Relaxed surfaces of LaY7O12 (C2/c)

Miller indices refer to the conventional cell with roughly a = 15.1 Å, b = 10.7 Å, c = 10.7 Å, beta = 134.8°. A slab's termination, or an adsorbate's site, needn't be the most stable one. Unless it was free, the lattice is the bulk crystal's, which may come from another functional.

A (21-1) slab with H added as an adsorbate (1 H, 6 La, 72 O and 42 Y atoms, net moment 1 μB), relaxed in RPBE with the first 75 atoms held:
121
Lattice="15.3212 0 0 7.6099 13.3088 0 0 0 24.0677" pbc="T T F"
O 9.59 3.262 6.631
O 5.685 3.344 6.674
O 7.68 6.705 6.653
O 7.435 0.016 7.007
O 11.545 6.425 6.958
O 3.967 6.809 7.021
O 4.073 0.06 7.118
O 13.655 9.994 7.134
O 13.334 3.584 7.203
La 7.666 4.44 7.247
O 15.142 6.693 7.221
O 20.861 9.747 7.223
O 17.269 9.761 7.225
Y 13.185 7.802 7.532
Y 15.542 11.22 7.528
Y 9.257 1.272 7.58
Y 9.568 7.376 7.616
Y 17.264 7.492 7.558
La 11.579 11.129 7.566
Y 5.727 1.39 7.737
Y 11.296 4.285 7.682
Y 4.147 4.633 7.654
Y 15.231 4.496 7.813
Y 5.967 7.647 7.755
Y 19.124 10.958 7.788
Y 2.224 0.948 8.02
Y 13.47 1.456 7.966
Y 7.277 10.914 8.016
O 20.928 12.507 8.034
O 15.678 2.174 8.057
O 9.238 12.023 8.064
O 11.318 1.905 8.434
O 17.352 5.196 8.41
O 11.144 8.885 8.362
O 17.458 12.468 8.359
O 8.013 8.829 8.545
O 3.699 2.571 8.565
O 7.761 2.308 8.779
O 5.804 5.441 8.808
O 9.424 5.545 8.765
O 13.456 7.689 9.735
O 15.205 11.075 9.714
O 17.255 7.833 9.751
O 11.653 11.363 9.933
O 14.968 4.466 10
O 19.262 10.762 9.969
O 5.572 0.864 10.105
O 11.775 4.502 10.056
O 5.599 8.037 10.144
O 2.021 0.831 10.222
O 13.694 1.252 10.16
O 7.322 11.135 10.217
Y 15.656 2.351 10.642
Y 17.019 5.622 10.607
Y 11.637 9.041 10.557
Y 9.501 11.857 10.599
Y 17.25 11.958 10.571
Y 20.771 12.376 10.647
Y 3.834 2.221 10.784
La 11.494 2.221 10.784
Y 7.639 8.876 10.784
La 15.299 8.876 10.784
Y 7.333 2.091 10.926
Y 9.827 5.375 10.921
Y 13.348 5.794 10.997
Y 5.776 5.894 10.969
Y 18.961 8.71 11.011
Y 13.58 12.13 10.96
O 5.646 3.611 11.346
O 9.295 3.191 11.408
O 7.955 6.617 11.351
O 9.678 9.714 11.423
O 2.096 3.578 11.463
O 18.823 13.25 11.511
O 18.945 6.388 11.634
O 11.358 6.982 11.618
O 15.628 13.282 11.569
O 13.348 9.931 11.807
O 17.151 10.068 11.834
O 15.412 6.693 11.854
O 15.176 2.115 12.831
O 21.173 12.239 12.815
O 9.474 12.328 12.763
O 3.974 1.869 13.004
O 7.271 8.934 13.025
O 11.724 2.454 13.151
O 13.184 5.267 13.155
O 19.468 8.873 13.204
O 13.242 12.562 13.152
O 9.645 5.253 13.411
O 7.33 2.277 13.533
O 6.03 5.729 13.491
Y 8.009 6.816 13.545
Y 9.556 3.004 13.643
Y 5.457 3.497 13.553
Y 11.619 0.111 13.809
Y 1.942 3.064 13.82
Y 11.472 6.726 13.847
Y 9.332 10.068 13.806
Y 15.345 13.262 13.753
Y 21.044 10.372 13.947
Y 11.163 13.116 13.918
Y 13.692 3.332 14.021
Y 15.077 6.567 14.044
La 19.034 6.619 14
Y 17.407 9.947 14.035
Y 13.336 10.237 14.002
La 7.698 13.287 14.215
O 9.655 0.816 14.325
O 9.743 7.984 14.345
O 13.337 7.991 14.303
O 15.453 11.053 14.338
O 3.597 4.379 14.445
O 16.956 7.773 14.44
O 15.587 4.454 14.518
O 11.313 10.938 14.531
O 19.056 11.331 14.597
O 1.982 1.084 14.883
O 7.62 11.074 14.883
O 13.34 1.153 15.189
H 13.106 1.216 16.129

A (21-1) slab with H added as an adsorbate (1 H, 6 La, 72 O and 42 Y atoms, net moment 1 μB), relaxed in RPBE with the first 75 atoms held:
121
Lattice="15.3212 0 0 7.6099 13.3088 0 0 0 24.0677" pbc="T T F"
O 9.59 3.262 6.631
O 5.685 3.344 6.674
O 7.68 6.705 6.653
O 7.435 0.016 7.007
O 11.545 6.425 6.958
O 3.967 6.809 7.021
O 4.073 0.06 7.118
O 13.655 9.994 7.134
O 13.334 3.584 7.203
La 7.666 4.44 7.247
O 15.142 6.693 7.221
O 20.861 9.747 7.223
O 17.269 9.761 7.225
Y 13.185 7.802 7.532
Y 15.542 11.22 7.528
Y 9.257 1.272 7.58
Y 9.568 7.376 7.616
Y 17.264 7.492 7.558
La 11.579 11.129 7.566
Y 5.727 1.39 7.737
Y 11.296 4.285 7.682
Y 4.147 4.633 7.654
Y 15.231 4.496 7.813
Y 5.967 7.647 7.755
Y 19.124 10.958 7.788
Y 2.224 0.948 8.02
Y 13.47 1.456 7.966
Y 7.277 10.914 8.016
O 20.928 12.507 8.034
O 15.678 2.174 8.057
O 9.238 12.023 8.064
O 11.318 1.905 8.434
O 17.352 5.196 8.41
O 11.144 8.885 8.362
O 17.458 12.468 8.359
O 8.013 8.829 8.545
O 3.699 2.571 8.565
O 7.761 2.308 8.779
O 5.804 5.441 8.808
O 9.424 5.545 8.765
O 13.456 7.689 9.735
O 15.205 11.075 9.714
O 17.255 7.833 9.751
O 11.653 11.363 9.933
O 14.968 4.466 10
O 19.262 10.762 9.969
O 5.572 0.864 10.105
O 11.775 4.502 10.056
O 5.599 8.037 10.144
O 2.021 0.831 10.222
O 13.694 1.252 10.16
O 7.322 11.135 10.217
Y 15.656 2.351 10.642
Y 17.019 5.622 10.607
Y 11.637 9.041 10.557
Y 9.501 11.857 10.599
Y 17.25 11.958 10.571
Y 20.771 12.376 10.647
Y 3.834 2.221 10.784
La 11.494 2.221 10.784
Y 7.639 8.876 10.784
La 15.299 8.876 10.784
Y 7.333 2.091 10.926
Y 9.827 5.375 10.921
Y 13.348 5.794 10.997
Y 5.776 5.894 10.969
Y 18.961 8.71 11.011
Y 13.58 12.13 10.96
O 5.646 3.611 11.346
O 9.295 3.191 11.408
O 7.955 6.617 11.351
O 9.678 9.714 11.423
O 2.096 3.578 11.463
O 18.823 13.25 11.511
O 18.945 6.388 11.634
O 11.352 6.993 11.594
O 15.614 13.266 11.572
O 13.339 9.943 11.833
O 17.126 10.068 11.83
O 15.387 6.674 11.857
O 15.183 2.197 12.79
O 21.165 12.192 12.815
O 9.482 12.291 12.775
H 5.044 0.983 12.91
O 4.295 1.645 12.993
O 7.278 8.944 13.028
O 11.653 2.549 13.138
O 13.14 5.286 13.21
O 19.432 8.881 13.183
O 13.187 12.65 13.168
O 7.318 2.25 13.447
O 6.022 5.734 13.355
O 9.679 5.257 13.504
Y 9.506 3 13.611
Y 5.555 3.618 13.585
Y 7.98 6.845 13.61
Y 11.453 6.777 13.77
Y 9.263 10.07 13.8
Y 15.387 13.253 13.763
Y 11.678 0.134 13.878
Y 17.117 3.159 13.885
Y 13.659 3.177 14.006
Y 15.052 6.556 14.044
La 19.067 6.661 14.032
Y 17.412 9.938 14.032
Y 13.338 10.217 14.029
Y 21.022 10.329 14.012
Y 11.055 12.989 14.058
La 15.279 0.004 14.28
O 3.596 4.326 14.312
O 9.749 8.005 14.319
O 13.339 7.996 14.344
O 15.424 11.051 14.325
O 9.646 0.858 14.358
O 16.941 7.747 14.419
O 15.505 4.437 14.633
O 11.309 10.894 14.603
O 19.029 11.328 14.597
O 1.98 1.165 14.813
O 13.377 1.174 14.927
O 7.608 11.085 14.904

A (21-1) slab (12 La, 144 O and 84 Y atoms), relaxed in r2SCAN+rVV10 with the first 80 atoms held:
240
Lattice="15.096 0 0 7.5013 13.1118 0 0 0 33.1741" pbc="T T F"
O 14.973 2.167 13.97
O 20.803 11.94 13.997
O 9.397 12.126 13.979
O 3.853 1.863 14.212
O 7.191 8.81 14.235
O 11.502 2.423 14.343
O 19.149 8.815 14.33
O 13.004 5.18 14.387
O 13.038 12.315 14.388
O 7.292 2.215 14.532
O 9.495 5.25 14.532
O 5.886 5.555 14.49
Y 1.874 3.025 14.844
Y 7.787 6.708 14.836
Y 9.184 9.944 14.827
Y 11.522 0.116 14.887
Y 9.402 3.013 14.859
Y 5.404 3.371 14.85
La 0 0 15.049
Y 7.548 0 15.049
La 3.751 6.556 15.049
Y 11.299 6.556 15.049
Y 17.193 9.741 15.249
Y 13.195 10.099 15.24
Y 11.076 12.996 15.212
Y 13.413 3.168 15.272
Y 14.81 6.404 15.263
Y 20.723 10.087 15.255
O 16.711 7.557 15.608
O 13.103 7.862 15.567
O 15.306 10.897 15.567
O 9.559 0.797 15.711
O 9.593 7.932 15.712
O 3.448 4.297 15.769
O 11.095 10.689 15.756
O 15.406 4.302 15.864
O 18.745 11.249 15.887
O 13.2 0.986 16.12
O 1.794 1.171 16.102
O 7.624 10.945 16.129
O 7.398 6.535 17.045
O 5.728 3.197 17.072
O 9.417 3.382 17.054
O 7.211 0.066 17.31
O 11.374 6.231 17.287
O 4.073 0.071 17.405
O 3.928 6.791 17.419
O 13.058 3.571 17.463
O 20.526 9.548 17.462
O 14.813 6.583 17.607
O 17.016 9.618 17.607
O 13.407 9.923 17.566
Y 9.204 1.2 17.902
Y 9.395 7.393 17.919
Y 16.924 7.381 17.935
Y 12.926 7.739 17.925
Y 15.309 11.076 17.911
Y 3.947 4.484 17.962
La 7.521 4.368 18.125
Y 15.069 4.368 18.125
La 11.272 10.924 18.125
Y 18.82 10.924 18.125
Y 2.117 0.997 18.324
Y 5.648 1.344 18.331
Y 13.215 1.355 18.315
Y 11.096 4.253 18.287
Y 5.839 7.536 18.347
Y 7.235 10.772 18.338
O 15.326 2.153 18.642
O 20.624 12.23 18.642
O 9.137 11.925 18.684
O 11.115 1.945 18.831
O 17.081 5.165 18.786
O 10.97 8.665 18.844
O 17.114 12.3 18.787
O 7.832 8.67 18.939
O 3.669 2.505 18.962
O 7.644 2.202 19.204
O 5.626 5.354 19.195
O 9.315 5.54 19.178
O 9.463 3.2 7.874
O 5.577 3.276 7.914
O 7.57 6.634 7.893
O 11.371 6.325 8.194
O 7.299 0.012 8.261
O 3.915 6.722 8.253
O 3.992 0.077 8.376
O 13.129 3.508 8.437
O 14.907 6.602 8.444
O 17.016 9.62 8.445
O 13.466 9.839 8.379
La 7.549 4.375 8.483
O 20.57 9.626 8.458
Y 17.003 7.39 8.748
Y 9.114 1.248 8.813
Y 9.43 7.276 8.849
Y 12.981 7.685 8.762
La 11.435 10.968 8.813
Y 15.309 11.054 8.757
Y 11.109 4.231 8.938
Y 4.076 4.563 8.864
Y 5.65 1.375 9.014
Y 14.99 4.448 9.015
Y 5.881 7.533 8.997
Y 18.83 10.802 8.997
Y 13.257 1.433 9.211
Y 2.193 0.951 9.275
Y 7.186 10.747 9.268
O 15.429 2.155 9.361
O 9.122 11.856 9.376
O 20.616 12.31 9.351
O 17.08 5.125 9.582
O 10.995 8.75 9.596
O 17.191 12.279 9.577
O 11.144 1.866 9.669
O 3.635 2.547 9.815
O 7.911 8.713 9.785
O 7.631 2.281 9.984
O 5.745 5.357 9.97
O 9.285 5.45 9.962
O 13.259 7.568 10.933
O 16.989 7.733 10.908
O 14.966 10.914 10.914
O 18.95 10.603 11.15
O 14.747 4.427 11.18
O 11.617 4.451 11.245
O 11.501 11.18 11.155
O 5.478 0.829 11.322
O 5.521 7.935 11.308
O 13.49 1.223 11.397
O 1.977 0.83 11.467
O 7.231 10.98 11.459
Y 15.398 2.354 11.787
Y 16.77 5.572 11.757
Y 11.496 8.873 11.775
Y 9.402 11.695 11.772
Y 16.946 11.778 11.777
Y 20.445 12.156 11.797
Y 3.818 2.199 11.99
La 11.298 2.232 11.975
Y 7.507 8.709 11.981
La 15.077 8.738 11.972
Y 9.651 5.345 12.145
Y 5.712 5.733 12.132
Y 18.676 8.593 12.139
Y 7.27 2.066 12.161
Y 13.154 5.721 12.191
Y 13.397 11.942 12.183
O 5.568 3.503 12.515
O 7.797 6.543 12.512
O 9.191 3.177 12.557
O 2.058 3.551 12.648
O 9.542 9.565 12.629
O 18.679 6.305 12.674
O 18.536 13.044 12.697
O 11.207 6.889 12.8
O 15.386 13.054 12.777
O 15.192 6.575 13.047
O 13.169 9.746 13.026
O 16.873 9.908 13.019
O 16.95 7.734 20.148
O 14.926 10.904 20.127
O 13.245 7.572 20.155
O 14.733 4.426 20.397
O 18.911 10.591 20.374
O 5.464 0.817 20.527
O 11.583 4.436 20.477
O 5.481 7.914 20.545
O 11.44 11.175 20.5
O 13.427 1.191 20.618
O 1.953 0.865 20.659
O 7.225 10.937 20.662
Y 15.347 2.302 21.013
Y 16.722 5.538 20.991
Y 11.443 8.887 21.035
Y 9.311 11.747 21.042
Y 16.965 11.759 20.983
Y 20.468 12.135 21.029
La 11.319 2.136 21.199
Y 3.703 2.17 21.184
La 15.042 8.742 21.202
Y 7.516 8.771 21.193
Y 7.22 2.014 21.387
Y 9.673 5.324 21.377
Y 13.172 5.702 21.397
Y 5.621 5.785 21.402
Y 18.623 8.607 21.399
Y 13.349 11.908 21.417
O 5.545 3.539 21.707
O 7.792 6.5 21.715
O 9.128 3.145 21.777
O 2.044 3.539 21.852
O 9.502 9.545 21.866
O 18.502 13.029 21.929
O 18.617 6.299 22.019
O 11.168 6.877 22.024
O 15.372 13.052 21.994
O 16.86 9.912 22.241
O 15.153 6.566 22.26
O 13.13 9.747 22.266
O 14.986 2.087 23.19
O 20.834 12.03 23.212
O 9.278 12.123 23.204
O 3.887 1.821 23.359
O 7.112 8.767 23.389
O 11.473 2.502 23.505
O 12.928 5.201 23.597
O 19.124 8.729 23.578
O 13.039 12.355 23.593
O 7.188 2.213 23.813
O 9.503 5.17 23.824
O 5.9 5.624 23.798
Y 5.328 3.417 23.899
Y 7.837 6.733 23.906
Y 9.36 2.935 23.963
Y 11.508 0.137 24.236
Y 1.872 2.993 24.16
Y 11.288 6.678 24.177
Y 9.142 9.947 24.177
Y 15.129 13.032 24.159
Y 20.689 10.203 24.325
Y 10.946 12.917 24.31
Y 13.503 3.12 24.361
Y 14.81 6.426 24.417
La 18.684 6.512 24.361
Y 17.138 9.795 24.412
Y 13.116 10.09 24.426
O 9.489 0.86 24.737
O 9.548 7.854 24.716
O 13.102 7.86 24.729
O 15.212 10.877 24.73
La 22.569 13.105 24.691
O 3.529 4.291 24.798
O 16.653 7.641 24.795
O 15.319 4.356 24.913
O 11.108 10.758 24.921
O 18.748 11.155 24.98
O 1.945 1.092 25.26
O 13.154 1.168 25.3
O 7.453 10.846 25.281
